Relaxed point defects in Ga2MgSiN4 (Pmn21)

Each is one defect in a periodic cell, named by the atoms that it adds and removes. Nearby atoms may have rearranged, and its site needn't be the most stable one. Unless it was free, the lattice is the bulk crystal's, which may come from another functional.

One interstitial N atom (Ga16Mg8N33Si8, charge +3), loosely relaxed in r2SCAN:
65
Lattice="6.4035 5.3871 -5.0908 6.4035 -5.3871 -5.0908 -6.4035 5.3871 -5.0908" pbc="T T T"
N 6.379 4.332 -13.552
Ga 4.804 3.593 -12.737
Ga 7.987 3.617 -12.75
N 3.181 1.05 -11.002
N 9.571 1.077 -11.005
N 3.204 6.532 -10.991
N 4.955 3.65 -10.813
N 7.817 3.654 -10.802
N 1.414 9.014 -10.808
N 6.324 0.842 -10.658
N 1.42 3.622 -10.747
Mg 3.228 4.609 -10.359
Ga 1.543 1.703 -10.279
Ga 7.977 1.829 -10.182
Ga 4.708 1.867 -10.178
Si 6.376 4.408 -10.191
Ga 1.575 7.188 -10.183
N 6.393 4.337 -8.458
N -0.013 4.36 -8.454
N 6.348 -0.995 -8.364
N 1.758 1.704 -8.319
N -1.783 1.784 -8.254
N 8.165 1.785 -8.255
N -1.797 7.161 -8.258
N 3.187 -0.739 -8.158
N 4.593 1.782 -8.244
Ga 1.689 3.586 -8.237
N 3.226 4.687 -8.206
N 1.747 7.16 -8.245
N 9.582 -0.704 -8.063
Mg -0.024 0.858 -7.711
Si 3.19 0.933 -7.677
Ga -1.61 3.625 -7.663
Ga 4.791 3.621 -7.658
Ga 8 3.624 -7.655
Mg -0.022 6.274 -7.688
Si 3.171 6.369 -7.665
Ga 4.733 -1.791 -7.618
Ga 7.997 -1.761 -7.623
Mg 6.391 0.959 -7.63
Si 9.588 1.021 -7.628
Si -3.193 6.345 -7.64
N 1.862 3.324 -6.081
N 3.214 0.996 -5.914
N 4.978 -1.765 -5.708
N 4.989 3.597 -5.724
N -1.378 3.651 -5.698
N 6.348 -4.678 -5.611
N -0.032 0.726 -5.61
N 6.394 0.745 -5.583
N 1.471 4.158 -5.39
Mg -3.25 4.513 -5.166
Ga 4.819 -3.572 -5.104
Mg 3.225 -0.946 -5.132
Si 6.372 -0.926 -5.118
Ga -1.593 1.8 -5.078
Ga 4.808 1.774 -5.098
Si 6.41 4.413 -5.108
Ga 1.629 1.352 -4.988
Mg 3.55 4.736 -4.966
Si -0.319 4.696 -4.911
N -1.795 1.776 -3.151
N 1.749 1.771 -3.146
N 3.197 -0.72 -3.049
Mg -0.053 0.851 -2.586

One interstitial N atom (Ga16Mg8N33Si8, charge -1), loosely relaxed in r2SCAN:
65
Lattice="6.4035 5.3871 -5.0908 6.4035 -5.3871 -5.0908 -6.4035 5.3871 -5.0908" pbc="T T T"
N 6.331 4.251 -13.549
Ga 4.738 3.614 -12.731
Ga 8.026 3.691 -12.747
N 3.155 1.114 -11.016
N 9.591 1.103 -10.985
N 3.179 6.465 -10.984
N 1.416 3.717 -10.856
N 4.944 3.648 -10.782
N 7.804 3.653 -10.794
N 1.418 9.041 -10.776
N 6.372 0.767 -10.66
Ga 1.489 1.831 -10.267
Ga 4.757 1.802 -10.188
Ga 7.975 1.812 -10.192
Si 6.381 4.443 -10.184
Si 0.003 4.489 -10.172
Mg 3.172 4.552 -10.214
Ga 1.578 7.197 -10.181
N 6.409 -1.031 -8.442
N 1.856 0.87 -8.357
N 1.161 2.185 -8.431
N 6.38 4.303 -8.447
N -0.069 4.532 -8.433
N 9.597 -0.69 -8.154
N -1.83 1.79 -8.227
N 4.595 1.757 -8.238
N 8.147 1.783 -8.242
N -1.825 7.177 -8.248
N 1.777 7.188 -8.24
N 3.188 4.7 -8.121
N 3.39 -0.93 -8.023
Ga 8.018 -1.74 -7.683
Mg -0.076 0.809 -7.687
Mg 6.392 0.88 -7.692
Ga -1.605 3.648 -7.653
Mg -0.031 6.383 -7.656
Ga 4.917 -1.889 -7.587
Si 3.32 0.756 -7.587
Si 9.571 0.986 -7.635
Ga 4.753 3.609 -7.646
Ga 8.007 3.623 -7.631
Ga 1.532 3.788 -7.621
Si 3.202 6.384 -7.638
N 3.217 1.045 -5.876
N 4.948 3.63 -5.716
N -1.459 3.672 -5.694
N 1.415 3.678 -5.677
N 6.345 -4.68 -5.648
N 5.016 -1.776 -5.648
N -0.026 0.743 -5.586
N 6.387 0.781 -5.612
Ga 1.578 1.796 -5.153
Ga 4.82 -3.61 -5.061
Mg 3.208 -0.886 -5.144
Ga -1.613 1.816 -5.114
Ga 4.805 1.801 -5.089
Si 6.374 4.434 -5.096
Si -0.028 4.462 -5.084
Mg 3.198 4.566 -5.15
Mg -3.26 4.627 -5.022
N -1.746 1.715 -3.167
N 1.745 1.785 -3.184
N 3.171 -0.711 -3.052
Mg -0.003 0.822 -2.629
Si 3.168 0.974 -2.567

One interstitial N atom (Ga16Mg8N33Si8, charge -3), loosely relaxed in r2SCAN:
65
Lattice="6.4035 5.3871 -5.0908 6.4035 -5.3871 -5.0908 -6.4035 5.3871 -5.0908" pbc="T T T"
N 6.373 4.327 -13.556
Ga 8.015 3.718 -12.751
Ga 4.779 3.556 -12.747
N 9.597 1.16 -10.952
N 1.358 3.69 -11.011
N 3.181 6.389 -10.985
N 4.971 3.618 -10.817
N 7.803 3.682 -10.797
N 1.446 9.026 -10.793
N 6.345 0.782 -10.699
Ga 1.641 1.832 -10.42
Ga 7.934 1.812 -10.203
Ga 1.62 7.178 -10.167
Ga 4.614 1.837 -10.065
Mg 3.144 4.344 -10.096
Si 6.35 4.418 -10.145
N 2.789 2.413 -9.088
N 6.385 -1.033 -8.498
N 0.043 4.303 -8.501
N 6.429 4.296 -8.414
N -1.805 1.762 -8.256
N 8.189 1.758 -8.252
N -1.728 7.133 -8.297
N 9.632 -0.723 -8.199
N 3.175 -0.621 -8.192
N 1.779 7.218 -8.221
N 4.843 1.707 -8.077
N 3.273 4.781 -8.028
Ga 8.018 -1.797 -7.821
Ga 4.76 -1.649 -7.675
Si 3.113 1.164 -7.712
Ga 1.648 3.444 -7.735
Ga -1.578 3.605 -7.692
Ga 8.039 3.603 -7.658
Mg 0.025 6.231 -7.691
Mg 6.508 0.809 -7.624
Si 9.592 0.939 -7.65
Ga 4.808 3.587 -7.632
Si 3.213 6.435 -7.596
Mg -0.239 0.729 -7.499
N 1.433 1.547 -7.336
N -3.189 6.35 -6.092
N 3.358 1.069 -5.881
N 4.97 -1.72 -5.725
N -1.43 3.634 -5.743
N 1.442 3.746 -5.69
N 5.006 3.673 -5.689
N 6.422 -4.624 -5.643
N 6.473 0.755 -5.551
N -0.176 0.703 -5.37
Ga 1.574 1.766 -5.384
Si 6.42 -0.941 -5.152
Mg 3.2 -0.812 -5.214
Mg -3.192 4.568 -5.172
Mg 3.216 4.577 -5.227
Ga 4.839 -3.566 -5.111
Ga -1.67 1.811 -5.062
Ga 4.879 1.804 -5.141
Si 0 4.483 -5.14
Si 6.418 4.47 -5.109
N 1.802 1.749 -3.296
N 3.221 -0.778 -3.148
N -1.802 1.887 -3.123
Mg -0.004 0.892 -2.761
Si 3.222 0.928 -2.697

One interstitial N atom (Ga16Mg8N33Si8, charge +2, atomic moments summing to 0.7 μB), loosely relaxed in r2SCAN:
65
Lattice="6.4035 5.3871 -5.0908 6.4035 -5.3871 -5.0908 -6.4035 5.3871 -5.0908" pbc="T T T"
N 6.361 4.343 -13.561
Ga 4.783 3.586 -12.776
Ga 7.957 3.707 -12.737
N 3.175 1.066 -10.991
N 9.58 1.071 -11.039
N 3.176 6.552 -11.049
N 1.394 3.618 -10.814
N 4.956 3.619 -10.817
N 7.801 3.652 -10.803
N 1.397 9.046 -10.826
N 6.392 0.74 -10.706
Mg 3.175 4.571 -10.651
Ga 1.56 1.773 -10.228
Ga 4.793 1.774 -10.231
Ga 7.948 1.807 -10.219
Si 6.363 4.432 -10.204
Ga 1.559 7.215 -10.234
N 3.178 5.136 -8.553
N 6.397 -1.045 -8.468
N -0.025 4.337 -8.451
N 6.375 4.337 -8.453
N 1.715 1.676 -8.263
N 4.639 1.676 -8.267
N -1.797 1.798 -8.287
N 8.149 1.798 -8.29
N -1.796 7.143 -8.252
N 1.712 7.259 -8.273
N 3.176 -0.72 -8.147
N 9.58 -0.707 -8.097
N 3.174 4.054 -8.025
Ga 7.976 -1.802 -7.681
Mg -0.095 0.815 -7.685
Mg 6.448 0.817 -7.685
Si 9.579 1.021 -7.689
Ga -1.673 3.641 -7.668
Ga 8.026 3.641 -7.673
Mg -0.014 6.262 -7.696
Ga 4.798 -1.68 -7.647
Si 3.178 0.933 -7.632
Si 3.176 6.701 -7.632
Ga 1.276 3.347 -7.545
Ga 5.074 3.348 -7.546
N 3.175 1.069 -5.903
N 4.957 -1.736 -5.713
N 1.391 3.61 -5.685
N 4.962 3.611 -5.686
N -1.448 3.655 -5.731
N 6.365 -4.646 -5.615
N -0.044 0.736 -5.583
N 6.396 0.737 -5.585
Mg 3.177 -0.854 -5.151
Mg -3.227 4.538 -5.153
Ga 4.806 -3.582 -5.125
Si 6.392 -0.953 -5.11
Ga 1.566 1.743 -5.08
Ga 4.784 1.746 -5.082
Ga -1.612 1.824 -5.138
Si -0.039 4.457 -5.111
Mg 3.177 4.53 -5.14
Si 6.391 4.457 -5.113
N 1.748 1.756 -3.157
N -1.762 1.872 -3.178
N 3.177 -0.701 -3.069
Mg -0.037 0.874 -2.605
Si 3.178 0.97 -2.548

One interstitial N atom (Ga16Mg8N33Si8, charge -2, atomic moments summing to 0.8 μB), loosely relaxed in r2SCAN:
65
Lattice="6.4035 5.3871 -5.0908 6.4035 -5.3871 -5.0908 -6.4035 5.3871 -5.0908" pbc="T T T"
N 6.371 4.308 -13.558
Ga 8.015 3.695 -12.754
Ga 4.771 3.563 -12.738
N 9.604 1.148 -10.965
N 1.369 3.684 -10.987
N 3.192 6.396 -10.985
N 4.955 3.612 -10.79
N 7.804 3.67 -10.802
N 1.447 9.029 -10.798
N 6.376 0.768 -10.713
Ga 1.619 1.823 -10.434
Ga 7.957 1.811 -10.203
Si 6.362 4.421 -10.156
Ga 1.623 7.18 -10.177
Ga 4.724 1.786 -10.114
Mg 3.137 4.384 -10.112
N 2.633 2.342 -8.979
N 6.385 -1.028 -8.493
N 0.032 4.315 -8.494
N 6.424 4.318 -8.424
N -1.817 1.779 -8.265
N 8.181 1.766 -8.252
N -1.732 7.142 -8.291
N 9.631 -0.715 -8.191
N 3.178 -0.64 -8.182
N 1.789 7.209 -8.233
N 4.815 1.718 -8.135
N 3.259 4.763 -8.044
Ga 8.017 -1.778 -7.802
Ga 4.767 -1.674 -7.675
Si 3.135 1.116 -7.697
Ga 1.631 3.526 -7.688
Ga -1.587 3.615 -7.686
Ga 8.033 3.613 -7.661
Mg 0.028 6.244 -7.709
Mg -0.254 0.726 -7.566
Mg 6.49 0.823 -7.63
Si 9.589 0.951 -7.649
Ga 4.81 3.593 -7.645
Si 3.219 6.424 -7.609
N 1.43 1.554 -7.388
N -3.168 6.39 -6.055
N 3.339 1.072 -5.89
N 4.971 -1.721 -5.725
N -1.424 3.638 -5.739
N 1.451 3.732 -5.683
N 5.003 3.662 -5.704
N 6.414 -4.632 -5.632
N 6.463 0.757 -5.558
N -0.122 0.709 -5.449
Ga 1.593 1.783 -5.329
Mg 3.199 -0.819 -5.203
Mg -3.193 4.569 -5.168
Mg 3.228 4.579 -5.21
Ga 4.831 -3.563 -5.114
Si 6.418 -0.939 -5.148
Ga -1.642 1.806 -5.08
Ga 4.872 1.806 -5.132
Si 0.003 4.474 -5.133
Si 6.416 4.456 -5.111
N 1.8 1.758 -3.271
N 3.216 -0.756 -3.129
N -1.787 1.863 -3.139
Mg 0 0.892 -2.717
Si 3.227 0.942 -2.673

One interstitial Mg atom (Ga16Mg9N32Si8, charge +2), loosely relaxed in r2SCAN:
65
Lattice="6.4035 5.3871 -5.0908 6.4035 -5.3871 -5.0908 -6.4035 5.3871 -5.0908" pbc="T T T"
N 6.4 4.345 -13.496
Ga 4.815 3.592 -12.713
Ga 8.014 3.601 -12.717
N 9.605 1.011 -10.996
N 3.202 6.704 -11.043
N 3.202 1.089 -10.92
N 7.798 3.617 -10.779
N 1.393 9.042 -10.771
N 6.502 0.67 -10.717
N 1.497 3.577 -10.712
N 4.908 3.578 -10.713
Mg 3.203 4.808 -10.718
Ga 1.421 1.63 -10.274
Ga 4.981 1.632 -10.271
Ga 8.025 1.782 -10.211
Ga 1.571 7.22 -10.166
Si 0.025 4.411 -10.147
Si 6.379 4.411 -10.147
Si -0.032 9.789 -10.145
Mg 3.2 2.921 -9.343
N 6.406 -1.043 -8.405
N 0 4.323 -8.411
N 6.403 4.323 -8.411
N -1.758 1.792 -8.277
N 1.803 1.783 -8.266
N 4.599 1.782 -8.265
N 8.161 1.792 -8.277
N 3.202 4.617 -8.177
N -1.773 7.142 -8.195
N 1.78 7.148 -8.239
N 3.202 -0.751 -8.119
N 9.605 -0.687 -7.973
Mg -0.006 0.877 -7.654
Mg 6.41 0.877 -7.654
Si 9.605 1.072 -7.672
Mg 0.025 6.239 -7.718
Si 3.202 6.325 -7.657
Ga 4.793 -1.786 -7.626
Ga 7.992 -1.796 -7.622
Si 3.201 0.9 -7.595
Ga -1.611 3.621 -7.623
Ga 8.015 3.621 -7.623
Si -3.202 6.344 -7.595
Ga 1.54 3.643 -7.523
Ga 4.863 3.642 -7.523
N 3.202 1.018 -5.868
N 5.01 -1.771 -5.689
N -1.392 3.655 -5.681
N 6.304 -4.718 -5.628
N -0.024 0.711 -5.56
N 6.428 0.711 -5.56
N 1.458 3.583 -5.617
N 4.946 3.582 -5.617
Ga 4.781 -3.605 -5.12
Mg 3.202 -0.896 -5.102
Ga 1.597 1.727 -5.058
Ga 4.807 1.727 -5.057
Ga -1.57 1.833 -5.075
Si 0.032 4.403 -5.054
Mg -3.201 4.494 -5.126
Mg 3.202 4.524 -5.033
N -1.781 1.761 -3.149
N 1.772 1.755 -3.104
N 3.201 -0.72 -2.994
Mg -0.026 0.852 -2.628

One interstitial Ga atom (Ga17Mg8N32Si8, charge +3), loosely relaxed in r2SCAN:
65
Lattice="6.4035 5.3871 -5.0908 6.4035 -5.3871 -5.0908 -6.4035 5.3871 -5.0908" pbc="T T T"
N 6.411 4.354 -13.482
Ga 4.821 3.581 -12.755
Ga 8.013 3.595 -12.712
N 3.201 6.694 -11.056
N 9.606 1.02 -10.998
N 3.201 1.047 -10.937
Mg 3.198 4.78 -10.929
N 7.774 3.609 -10.781
N 1.396 9.033 -10.772
N 6.49 0.667 -10.71
N 1.527 3.57 -10.702
N 4.874 3.569 -10.699
Ga 1.456 1.615 -10.295
Ga 4.948 1.611 -10.3
Ga 8.017 1.78 -10.214
Ga 1.576 7.208 -10.174
Si 0.03 4.414 -10.138
Si 6.372 4.415 -10.137
Si -0.013 9.789 -10.13
Ga 3.208 3.049 -9.276
N 6.395 -1.033 -8.393
N 0.005 4.328 -8.405
N 6.398 4.328 -8.404
N -1.753 1.801 -8.286
N 1.844 1.829 -8.289
N 4.562 1.828 -8.29
N 8.156 1.801 -8.286
N -1.77 7.133 -8.194
N 1.782 7.143 -8.246
N 3.202 -0.749 -8.112
N 3.202 4.578 -8.062
N 9.604 -0.683 -7.99
Ga 7.984 -1.807 -7.665
Mg -0.013 0.888 -7.663
Mg 6.416 0.887 -7.664
Si 9.605 1.099 -7.695
Mg 0.029 6.243 -7.713
Si 3.202 6.342 -7.653
Ga 4.794 -1.793 -7.622
Si 3.202 0.893 -7.586
Ga -1.617 3.627 -7.624
Ga 8.02 3.627 -7.624
Si -3.202 6.33 -7.613
Ga 1.494 3.653 -7.46
Ga 4.91 3.653 -7.457
N 3.202 1.017 -5.867
N 5.032 -1.778 -5.691
N -1.396 3.646 -5.682
N 6.318 -4.719 -5.617
N -0.028 0.705 -5.569
N 6.431 0.705 -5.57
N 1.445 3.575 -5.577
N 4.958 3.576 -5.575
Ga 4.791 -3.607 -5.123
Mg 3.202 -0.912 -5.116
Ga 1.59 1.712 -5.052
Ga 4.813 1.712 -5.052
Ga -1.577 1.82 -5.083
Mg -3.202 4.467 -5.117
Si 0.014 4.402 -5.042
Mg 3.201 4.528 -5.048
N -1.782 1.755 -3.155
N 1.769 1.746 -3.104
N 3.201 -0.725 -3.015
Mg -0.029 0.856 -2.619

One interstitial Ga atom (Ga17Mg8N32Si8, charge +1), loosely relaxed in r2SCAN:
65
Lattice="6.4035 5.3871 -5.0908 6.4035 -5.3871 -5.0908 -6.4035 5.3871 -5.0908" pbc="T T T"
N 6.494 4.368 -13.535
Ga 4.886 3.571 -12.9
Ga 8.042 3.588 -12.716
Mg 3.204 4.488 -11.059
N 3.203 6.486 -11.05
N 3.203 1.013 -11.01
N 1.292 3.586 -10.98
N 5.115 3.586 -10.982
N 9.607 1.155 -10.923
N 7.867 3.639 -10.781
N 1.45 8.995 -10.808
N 6.416 0.708 -10.705
Ga 1.56 1.774 -10.302
Ga 4.845 1.775 -10.302
Ga 7.978 1.803 -10.189
Si 6.418 4.417 -10.228
Ga 1.612 7.143 -10.196
Si 0.071 9.818 -10.162
Ga 3.203 3.318 -9.059
N 0.002 4.319 -8.462
N 6.404 4.319 -8.462
N 6.316 -1.02 -8.444
N -1.751 1.773 -8.262
N 8.157 1.774 -8.262
N -1.77 7.108 -8.261
N 1.791 1.797 -8.235
N 4.615 1.796 -8.234
N 1.792 7.121 -8.243
N 3.203 -0.733 -8.138
N 9.606 -0.73 -8.12
Ga 7.923 -1.816 -7.808
Mg -0.002 0.863 -7.676
Mg 6.407 0.863 -7.676
Si 9.606 1.018 -7.708
Ga -1.63 3.614 -7.659
Ga 8.035 3.613 -7.659
Mg 0.012 6.239 -7.709
Ga 4.768 -1.798 -7.626
Si 3.203 0.918 -7.608
N 3.203 4.598 -7.573
Si 3.203 6.359 -7.554
Ga 1.428 3.613 -7.431
Ga 4.978 3.613 -7.43
N 3.202 1.054 -5.89
N 4.943 -1.748 -5.691
N -1.447 3.608 -5.718
N 6.393 -4.68 -5.615
N -0.01 0.721 -5.59
N 6.416 0.721 -5.59
N 1.367 3.586 -5.554
N 5.039 3.585 -5.554
Mg 3.203 4.548 -5.248
Ga 4.832 -3.584 -5.098
Si 6.392 -0.97 -5.137
Mg 3.203 -0.871 -5.128
Ga 1.579 1.718 -5.088
Ga 4.826 1.717 -5.089
Ga -1.61 1.756 -5.105
Si -0.068 4.432 -5.071
Mg -3.2 4.507 -5.138
N -1.789 1.734 -3.152
N 1.772 1.721 -3.17
N 3.202 -0.737 -3.062
Mg -0.01 0.852 -2.619
Si 3.203 0.935 -2.564

One interstitial Ga atom (Ga17Mg8N32Si8, charge +2, atomic moments summing to 0.8 μB), loosely relaxed in r2SCAN:
65
Lattice="6.4035 5.3871 -5.0908 6.4035 -5.3871 -5.0908 -6.4035 5.3871 -5.0908" pbc="T T T"
N 6.459 4.364 -13.522
Ga 4.862 3.58 -12.836
Ga 8.03 3.591 -12.724
N 3.203 1.005 -10.998
N 9.606 1.072 -10.971
Mg 3.203 4.604 -10.989
N 3.203 6.564 -11.05
N 1.372 3.593 -10.867
N 5.034 3.593 -10.867
N 7.839 3.622 -10.792
N 1.424 9.008 -10.801
N 6.448 0.693 -10.716
Ga 1.513 1.704 -10.332
Ga 4.892 1.704 -10.332
Ga 8.001 1.788 -10.209
Si 6.417 4.421 -10.198
Ga 1.593 7.169 -10.193
Si 0.034 9.809 -10.158
Ga 3.203 3.128 -9.124
N 6.35 -1.024 -8.431
N -0.007 4.327 -8.447
N 6.413 4.327 -8.447
N -1.755 1.783 -8.28
N 1.814 1.817 -8.263
N 4.591 1.817 -8.263
N 8.161 1.783 -8.28
N 1.786 7.134 -8.253
N -1.769 7.124 -8.241
N 3.203 -0.739 -8.134
N 9.606 -0.714 -8.061
N 3.203 4.593 -7.85
Ga 7.947 -1.807 -7.745
Mg -0.004 0.879 -7.683
Mg 6.409 0.879 -7.683
Si 9.606 1.048 -7.701
Ga -1.627 3.618 -7.651
Ga 8.033 3.618 -7.651
Mg 0.018 6.243 -7.723
Ga 4.779 -1.796 -7.633
Si 3.203 0.903 -7.6
Si 3.203 6.353 -7.616
Ga 1.447 3.649 -7.451
Ga 4.959 3.649 -7.451
N 3.203 1.038 -5.886
N 4.97 -1.766 -5.701
N -1.421 3.621 -5.71
N 6.362 -4.694 -5.626
N -0.006 0.719 -5.592
N 6.412 0.719 -5.592
N 1.409 3.592 -5.575
N 4.997 3.592 -5.575
Ga 4.808 -3.599 -5.118
Si 6.393 -0.966 -5.107
Mg 3.203 -0.889 -5.133
Ga 1.587 1.724 -5.081
Ga 4.818 1.724 -5.081
Ga -1.591 1.782 -5.103
Si -0.031 4.422 -5.067
Mg -3.2 4.482 -5.136
Mg 3.203 4.535 -5.135
N -1.784 1.747 -3.163
N 3.203 -0.734 -3.059
N 1.772 1.738 -3.15
Mg -0.016 0.856 -2.632
Si 3.203 0.936 -2.561

One interstitial Si atom (Ga16Mg8N32Si9, charge +4), loosely relaxed in r2SCAN:
65
Lattice="6.4035 5.3871 -5.0908 6.4035 -5.3871 -5.0908 -6.4035 5.3871 -5.0908" pbc="T T T"
N 6.404 4.278 -13.489
Ga 4.796 3.536 -12.734
Ga 8.012 3.536 -12.734
Si 3.309 6.339 -12.724
N 3.297 1.006 -11.039
N 9.511 1.006 -11.038
N 3.241 6.493 -10.983
Ga 1.673 1.845 -10.912
N 1.451 3.709 -10.901
N 4.982 3.632 -10.787
N 7.826 3.632 -10.786
N 1.418 9.086 -10.772
N 6.404 0.762 -10.712
Mg 3.22 4.55 -10.259
Ga 4.815 1.789 -10.176
Ga 7.992 1.789 -10.175
Ga 1.594 7.203 -10.233
Si 6.404 4.318 -10.071
Si 0.001 9.829 -10.105
Si 0 2.061 -8.884
N 0 3.896 -8.62
N 6.404 -0.971 -8.46
N 6.404 4.177 -8.363
N -1.743 7.115 -8.304
N 1.744 7.116 -8.303
N 4.506 1.767 -8.246
N 8.302 1.767 -8.246
N 3.194 4.636 -8.174
N 3.115 -0.712 -8.131
N 9.693 -0.712 -8.131
N -1.515 1.718 -8.092
N 1.516 1.718 -8.093
Ga 4.763 -1.621 -7.755
Ga 8.045 -1.621 -7.754
Mg 6.404 0.958 -7.703
Si -3.118 6.306 -7.688
Mg 0.001 6.258 -7.714
Si 3.119 6.305 -7.687
Si 3.097 0.952 -7.634
Ga 4.759 3.585 -7.606
Ga 8.049 3.585 -7.606
Ga -1.701 3.622 -7.547
Ga 1.701 3.622 -7.546
Mg 0.004 0.428 -7.14
N 3.163 1.107 -5.893
Ga 4.732 -3.542 -5.823
N 4.953 -1.678 -5.811
N 4.986 3.699 -5.681
N 6.404 0.76 -5.58
N -1.435 3.663 -5.647
N 1.436 3.664 -5.646
N 6.404 -4.415 -5.287
Si 6.404 -0.927 -5.247
Mg 3.184 -0.836 -5.168
N 0.001 0.721 -5.201
Ga 4.81 1.816 -5.143
Si 0.001 4.491 -5.096
Mg -3.232 4.563 -5.095
Mg 3.233 4.563 -5.095
Ga -1.622 1.836 -5.037
Ga 1.623 1.837 -5.036
N 3.21 -0.75 -3.083
Mg 0 0.803 -3.027
N -1.804 1.797 -3.013
N 1.803 1.798 -3.013

One interstitial Si atom (Ga16Mg8N32Si9, charge +3, atomic moments summing to 0.7 μB), loosely relaxed in r2SCAN:
65
Lattice="6.4035 5.3871 -5.0908 6.4035 -5.3871 -5.0908 -6.4035 5.3871 -5.0908" pbc="T T T"
N 6.404 4.273 -13.582
Ga 4.806 3.54 -12.767
Ga 8.002 3.539 -12.767
Si 3.284 6.34 -12.717
N 3.216 1.036 -11.013
N 9.593 1.036 -11.012
N 3.254 6.466 -10.992
N 1.45 3.677 -10.851
N 4.988 3.62 -10.819
N 7.821 3.62 -10.819
N 1.445 8.979 -10.798
N 6.405 0.761 -10.688
Ga 1.549 1.767 -10.578
Mg 3.236 4.532 -10.265
Ga 4.795 1.787 -10.202
Ga 8.014 1.787 -10.201
Ga 1.613 7.152 -10.215
Si 6.404 4.341 -10.118
Si -0.005 2.406 -8.738
N -0.001 4.161 -8.475
N 6.405 -0.984 -8.433
N 6.404 4.182 -8.414
N 4.505 1.766 -8.271
N 8.303 1.765 -8.27
N -1.761 7.099 -8.274
N 1.762 7.099 -8.273
N 3.247 4.677 -8.172
N 3.119 -0.706 -8.132
N 9.688 -0.707 -8.131
N -1.533 1.798 -8.123
N 1.533 1.798 -8.135
Ga 4.769 -1.686 -7.713
Ga 8.038 -1.688 -7.71
Mg 6.404 0.947 -7.723
Mg 0 6.249 -7.691
Si 3.198 6.357 -7.666
Si 3.121 0.954 -7.629
Ga 4.781 3.576 -7.628
Ga 8.026 3.576 -7.628
Ga -1.767 3.737 -7.492
Ga 1.766 3.736 -7.496
Mg 0.001 0.448 -7.283
N 3.149 1.08 -5.904
N 4.953 -1.708 -5.763
N 4.96 3.592 -5.707
N 6.404 0.752 -5.604
N -1.439 3.672 -5.632
N 1.44 3.672 -5.634
Ga 4.859 -3.619 -5.497
N 0.001 0.71 -5.322
Mg 3.168 -0.854 -5.174
Si 6.403 -0.918 -5.234
Ga 1.603 1.816 -5.05
Ga 4.791 1.766 -5.125
Si 6.404 4.372 -5.141
Si 0.001 4.49 -5.068
Mg -3.253 4.55 -5.091
Mg 3.253 4.55 -5.091
Ga -1.601 1.816 -5.05
N 3.157 -0.709 -3.081
N -1.79 1.82 -3.111
N 1.792 1.821 -3.113
Mg 0.002 0.797 -2.829
Si 3.207 0.971 -2.576
N 0.003 0.627 -0.698

N in place of one Mg atom (Ga16Mg7N33Si8, charge +1), loosely relaxed in r2SCAN:
64
Lattice="6.4035 5.3871 -5.0908 6.4035 -5.3871 -5.0908 -6.4035 5.3871 -5.0908" pbc="T T T"
N 6.409 4.615 -13.273
Ga 4.713 3.631 -12.688
Ga 8.102 3.628 -12.687
N 3.193 1.071 -11.012
N 9.62 1.07 -11.012
N 3.167 6.427 -10.997
N 1.425 3.625 -10.815
N 4.948 3.577 -10.774
N 7.867 3.577 -10.773
N 6.407 0.704 -10.692
N 1.401 9.062 -10.719
Ga 4.811 1.736 -10.184
Ga 8.004 1.735 -10.184
Ga 1.596 1.794 -10.167
Si 6.408 4.305 -10.239
Mg 3.18 4.512 -10.208
Ga 1.573 7.185 -10.189
Si 0.004 9.94 -10.149
N 6.406 -1.065 -8.462
N 0.003 4.328 -8.46
N 6.407 4.406 -8.503
N -1.914 1.807 -8.291
N 1.916 1.803 -8.288
N 3.24 -0.721 -8.151
N 9.574 -0.72 -8.152
N 4.687 1.786 -8.228
N 8.124 1.785 -8.227
N -1.762 7.193 -8.246
N 1.768 7.192 -8.247
N 3.194 4.664 -8.121
Ga 4.814 -1.797 -7.668
Ga 7.999 -1.796 -7.668
Mg 6.406 0.833 -7.667
Si 9.553 0.965 -7.651
Ga -1.588 3.581 -7.671
Ga 1.593 3.58 -7.67
Mg 0.003 6.239 -7.692
Si 3.205 6.353 -7.66
Si 3.26 0.963 -7.649
Ga 4.808 3.645 -7.644
Ga 8.007 3.646 -7.644
N 0.005 0.566 -7.484
N 0.005 0.532 -6.021
N 3.242 1.04 -5.905
N 4.986 -1.762 -5.726
N -1.415 3.606 -5.726
N 1.422 3.606 -5.725
N 6.407 -4.597 -5.588
N 6.406 0.737 -5.578
N 5.011 3.675 -5.629
Ga -1.643 1.789 -5.188
Ga 1.649 1.789 -5.187
Mg -3.188 4.543 -5.161
Mg 3.195 4.542 -5.162
Ga 4.813 -3.592 -5.077
Si 6.407 -0.96 -5.11
Mg 3.231 -0.875 -5.116
Ga 4.836 1.799 -5.098
Si 0.003 4.411 -5.107
N -1.756 1.741 -3.23
N 1.762 1.743 -3.229
N 3.216 -0.721 -3.03
Mg 0.003 0.894 -2.567
Si 3.205 0.968 -2.569
